Relaxed structures: Cmcm ScSi(010) on Imm2 Cu2SnTe3(010)

11 cells of ScSi(010) on 6 of Cu2SnTe3(010), with [201] along [100]; the film is strained by +0.1% and −1.9% in the plane and +0.5% along its normal. The learned potential PET-MAD placed the film on the substrate, for up to three pairs of terminations. DFT then relaxed up to 6 Å on each side of the interface, with the rest of the substrate held and the rest of the film rigid, and the same atoms of each slab alone.

The interface (24 Cu, 66 Sc, 66 Si, 12 Sn and 36 Te atoms), relaxed in r2SCAN+rVV10:
204
Lattice="-8.6988 0 0 -4.3494 -18.1158 0 0 0 40.32" pbc="T T F"
Te -10.884 -13.591 7.131
Te -6.535 -13.591 7.131
Te -6.535 -7.552 7.131
Te -2.185 -7.552 7.131
Te -6.535 -1.514 7.131
Te -2.185 -1.514 7.131
Cu -8.708 -12.533 7.839
Cu -4.359 -12.533 7.839
Cu -8.708 -6.494 7.839
Cu -4.359 -6.494 7.839
Cu -8.708 -0.455 7.839
Cu -4.359 -0.455 7.839
Sn -10.881 -14.913 9.534
Sn -6.532 -14.913 9.534
Sn -6.532 -8.874 9.534
Sn -2.182 -8.874 9.534
Sn -6.532 -2.836 9.534
Sn -2.182 -2.836 9.534
Te -8.706 -16.75 9.579
Te -4.356 -16.75 9.579
Te -8.706 -10.711 9.579
Te -4.356 -10.711 9.579
Te -8.706 -4.673 9.579
Te -4.356 -4.673 9.579
Cu -8.698 -18.111 11.766
Cu -4.349 -18.111 11.766
Cu -8.698 -12.073 11.766
Cu -4.349 -12.073 11.766
Cu -8.698 -6.034 11.766
Cu -4.349 -6.034 11.766
Te -10.873 -13.413 11.886
Te -6.524 -13.413 11.886
Te -6.524 -7.375 11.886
Te -2.175 -7.375 11.886
Te -6.524 -1.336 11.886
Te -2.175 -1.336 11.886
Te -8.892 -16.38 13.556
Te -8.593 -4.322 13.64
Te -4.268 -4.318 13.589
Te -4.545 -16.501 13.724
Te -8.584 -10.321 13.665
Cu -2.08 -3.063 13.735
Cu -6.706 -15.088 13.816
Te -4.28 -10.53 13.849
Cu -6.428 -3.005 13.802
Cu -11.104 -15.104 13.856
Cu -10.82 -9.054 13.9
Cu -6.36 -9.039 13.893
Te -1.997 -1.542 15.81
Sn -9.566 -11.667 15.946
Sn -8.666 -5.856 15.937
Sn -4.213 -5.745 15.943
Te -6.212 -1.534 15.897
Sn -8.428 -17.667 15.96
Te -7.372 -13.765 15.957
Sn -4.805 -12.283 16.111
Sn -12.828 -17.818 16.194
Te -2.123 -7.706 16.227
Te -6.421 -7.585 16.189
Te -11.409 -14.281 16.343
Cu -7.967 -15.703 17.569
Cu -2.041 -3.067 17.76
Cu -12.196 -16.142 18.012
Te -4.327 -9.969 17.968
Cu -6.178 -2.978 17.966
Te -8.447 -4.074 18.213
Te -8.537 -9.989 18.258
Te -4.094 -4.333 18.554
Te -9.923 -17.002 18.785
Cu -6.157 -8.238 18.812
Te -5.74 -15.364 18.852
Cu -10.841 -9.031 18.984
Sc -6.75 -4.773 20.55
Sc -4.332 -17.879 20.6
Sc -11.448 -14.728 20.604
Sc -9.819 -11.333 20.602
Sc -8.375 -8.149 20.621
Sc -3.239 -6.424 20.623
Sc -1.609 -3.2 20.61
Sc -5.139 -1.454 20.616
Sc -7.884 -16.291 20.712
Sc -6.278 -13.036 20.679
Sc -4.71 -9.78 20.705
Si -5.799 -7.292 21.085
Si -8.877 -13.817 21.227
Si -3.704 -12.251 21.243
Si -9.357 -5.672 21.246
Si -7.708 -2.276 21.175
Si -2.558 -0.697 21.194
Si -7.282 -10.591 21.315
Si -2.201 -8.879 21.311
Si -4.17 -3.924 21.403
Si -10.497 -17.168 21.458
Si -5.307 -15.468 21.499
Si -2.956 -10.579 22.833
Si -6.529 -8.897 22.819
Si -4.986 -5.642 22.812
Si -8.517 -3.974 22.762
Si -6.138 -17.197 22.856
Si -9.668 -15.45 22.855
Si -4.489 -13.794 22.906
Si -8.091 -12.209 22.852
Si -10.103 -7.251 22.867
Si -3.35 -2.282 22.874
Si -6.95 -0.73 22.892
Sc -8.706 -17.961 23.424
Sc -7.106 -14.666 23.437
Sc -10.642 -13.011 23.442
Sc -9.089 -9.737 23.421
Sc -3.979 -8.088 23.4
Sc -7.537 -6.442 23.389
Sc -2.4 -4.795 23.431
Sc -5.95 -3.161 23.417
Sc -0.791 -1.52 23.416
Sc -12.243 -16.329 23.453
Sc -5.529 -11.374 23.455
Sc -6.13 -17.142 25.609
Sc -9.689 -15.496 25.609
Sc -4.548 -13.849 25.609
Sc -8.107 -12.202 25.609
Sc -2.967 -10.555 25.609
Sc -6.525 -8.908 25.609
Sc -10.084 -7.261 25.609
Sc -4.944 -5.614 25.609
Sc -8.502 -3.967 25.609
Sc -3.362 -2.32 25.609
Sc -6.921 -0.674 25.609
Si -8.7 -17.966 26.205
Si -12.258 -16.319 26.205
Si -7.118 -14.672 26.205
Si -10.677 -13.025 26.205
Si -5.537 -11.378 26.205
Si -9.095 -9.732 26.205
Si -3.955 -8.085 26.205
Si -7.514 -6.438 26.205
Si -2.373 -4.791 26.205
Si -5.932 -3.144 26.205
Si -0.792 -1.497 26.205
Si -4.351 -17.967 27.799
Si -7.909 -16.32 27.799
Si -11.468 -14.673 27.799
Si -6.328 -13.026 27.799
Si -9.886 -11.379 27.799
Si -4.746 -9.732 27.799
Si -8.305 -8.085 27.799
Si -3.164 -6.439 27.799
Si -6.723 -4.792 27.799
Si -1.583 -3.145 27.799
Si -5.141 -1.498 27.799
Sc -10.479 -17.143 28.396
Sc -5.339 -15.496 28.396
Sc -8.897 -13.85 28.396
Sc -3.757 -12.203 28.396
Sc -7.316 -10.556 28.396
Sc -2.175 -8.909 28.396
Sc -5.734 -7.262 28.396
Sc -9.293 -5.615 28.396
Sc -4.152 -3.968 28.396
Sc -7.711 -2.321 28.396
Sc -2.571 -0.674 28.396
Sc -4.353 -17.966 30.539
Sc -7.911 -16.32 30.539
Sc -11.47 -14.673 30.539
Sc -6.33 -13.026 30.539
Sc -9.888 -11.379 30.539
Sc -4.748 -9.732 30.539
Sc -8.307 -8.085 30.539
Sc -3.166 -6.438 30.539
Sc -6.725 -4.791 30.539
Sc -1.585 -3.144 30.539
Sc -5.143 -1.497 30.539
Si -10.482 -17.142 31.152
Si -5.342 -15.495 31.152
Si -8.9 -13.848 31.152
Si -3.76 -12.201 31.152
Si -7.319 -10.554 31.152
Si -2.179 -8.907 31.152
Si -5.737 -7.26 31.152
Si -9.296 -5.614 31.152
Si -4.156 -3.967 31.152
Si -7.714 -2.32 31.152
Si -2.574 -0.673 31.152
Si -6.132 -17.141 32.737
Si -9.691 -15.494 32.737
Si -4.551 -13.847 32.737
Si -8.109 -12.2 32.737
Si -2.969 -10.553 32.737
Si -6.528 -8.907 32.737
Si -10.086 -7.26 32.737
Si -4.946 -5.613 32.737
Si -8.505 -3.966 32.737
Si -3.364 -2.319 32.737
Si -6.923 -0.672 32.737
Sc -8.702 -17.964 33.216
Sc -12.261 -16.317 33.216
Sc -7.12 -14.67 33.216
Sc -10.679 -13.023 33.216
Sc -5.539 -11.376 33.216
Sc -9.097 -9.73 33.216
Sc -3.957 -8.083 33.216
Sc -7.516 -6.436 33.216
Sc -2.376 -4.789 33.216
Sc -5.934 -3.142 33.216
Sc -0.794 -1.495 33.216

The strained slab of Cmcm ScSi(010) alone (66 Sc and 66 Si atoms), relaxed in r2SCAN+rVV10:
132
Lattice="-8.6988 0 0 -4.3494 -18.1158 0 0 0 25.6" pbc="T T F"
Sc -4.365 -17.97 6.579
Sc -7.924 -16.323 6.579
Sc -11.482 -14.676 6.579
Sc -6.342 -13.029 6.579
Sc -9.901 -11.383 6.579
Sc -4.761 -9.736 6.579
Sc -8.319 -8.089 6.579
Sc -3.179 -6.442 6.579
Sc -6.738 -4.795 6.579
Sc -1.598 -3.148 6.579
Sc -5.156 -1.501 6.579
Si -10.494 -17.147 7.004
Si -5.354 -15.5 7.004
Si -8.912 -13.853 7.004
Si -3.772 -12.206 7.004
Si -7.331 -10.559 7.004
Si -2.191 -8.912 7.004
Si -5.749 -7.265 7.004
Si -9.308 -5.619 7.004
Si -4.168 -3.972 7.004
Si -7.726 -2.325 7.004
Si -2.586 -0.678 7.004
Si -6.145 -17.147 8.646
Si -9.703 -15.5 8.646
Si -4.563 -13.853 8.646
Si -8.122 -12.206 8.646
Si -2.982 -10.559 8.646
Si -6.54 -8.912 8.646
Si -10.099 -7.265 8.646
Si -4.958 -5.619 8.646
Si -8.517 -3.972 8.646
Si -3.377 -2.325 8.646
Si -6.936 -0.678 8.646
Sc -8.715 -17.97 9.224
Sc -12.273 -16.323 9.224
Sc -7.133 -14.676 9.224
Sc -10.692 -13.03 9.224
Sc -5.551 -11.383 9.224
Sc -9.11 -9.736 9.224
Sc -3.97 -8.089 9.224
Sc -7.529 -6.442 9.224
Sc -2.388 -4.795 9.224
Sc -5.947 -3.148 9.224
Sc -0.807 -1.501 9.224
Sc -6.145 -17.148 11.408
Sc -9.703 -15.501 11.408
Sc -4.563 -13.854 11.408
Sc -8.122 -12.207 11.408
Sc -2.982 -10.56 11.408
Sc -6.54 -8.914 11.408
Sc -10.099 -7.267 11.408
Sc -4.958 -5.62 11.408
Sc -8.517 -3.973 11.408
Sc -3.377 -2.326 11.408
Sc -6.936 -0.679 11.408
Si -8.714 -17.971 12.004
Si -12.273 -16.325 12.004
Si -7.133 -14.678 12.004
Si -10.691 -13.031 12.004
Si -5.551 -11.384 12.004
Si -9.11 -9.737 12.004
Si -3.97 -8.09 12.004
Si -7.528 -6.443 12.004
Si -2.388 -4.796 12.004
Si -5.947 -3.15 12.004
Si -0.806 -1.503 12.004
Si -4.365 -17.972 13.597
Si -7.924 -16.326 13.597
Si -11.483 -14.679 13.597
Si -6.342 -13.032 13.597
Si -9.901 -11.385 13.597
Si -4.761 -9.738 13.597
Si -8.319 -8.091 13.597
Si -3.179 -6.444 13.597
Si -6.738 -4.797 13.597
Si -1.598 -3.15 13.597
Si -5.156 -1.503 13.597
Sc -10.493 -17.149 14.194
Sc -5.353 -15.502 14.194
Sc -8.912 -13.855 14.194
Sc -3.772 -12.208 14.194
Sc -7.33 -10.562 14.194
Sc -2.19 -8.915 14.194
Sc -5.749 -7.268 14.194
Sc -9.307 -5.621 14.194
Sc -4.167 -3.974 14.194
Sc -7.726 -2.327 14.194
Sc -2.586 -0.68 14.194
Sc -4.367 -17.972 16.337
Sc -7.926 -16.325 16.337
Sc -11.485 -14.678 16.337
Sc -6.344 -13.031 16.337
Sc -9.903 -11.384 16.337
Sc -4.763 -9.738 16.337
Sc -8.321 -8.091 16.337
Sc -3.181 -6.444 16.337
Sc -6.74 -4.797 16.337
Sc -1.6 -3.15 16.337
Sc -5.158 -1.503 16.337
Si -10.497 -17.147 16.95
Si -5.356 -15.5 16.95
Si -8.915 -13.854 16.95
Si -3.775 -12.207 16.95
Si -7.333 -10.56 16.95
Si -2.193 -8.913 16.95
Si -5.752 -7.266 16.95
Si -9.31 -5.619 16.95
Si -4.17 -3.972 16.95
Si -7.729 -2.325 16.95
Si -2.589 -0.678 16.95
Si -6.147 -17.147 18.535
Si -9.705 -15.5 18.535
Si -4.565 -13.853 18.535
Si -8.124 -12.206 18.535
Si -2.984 -10.559 18.535
Si -6.542 -8.912 18.535
Si -10.101 -7.265 18.535
Si -4.961 -5.618 18.535
Si -8.519 -3.971 18.535
Si -3.379 -2.325 18.535
Si -6.938 -0.678 18.535
Sc -8.717 -17.97 19.014
Sc -12.275 -16.323 19.014
Sc -7.135 -14.676 19.014
Sc -10.694 -13.029 19.014
Sc -5.553 -11.382 19.014
Sc -9.112 -9.735 19.014
Sc -3.972 -8.088 19.014
Sc -7.53 -6.441 19.014
Sc -2.39 -4.795 19.014
Sc -5.949 -3.148 19.014
Sc -0.809 -1.501 19.014
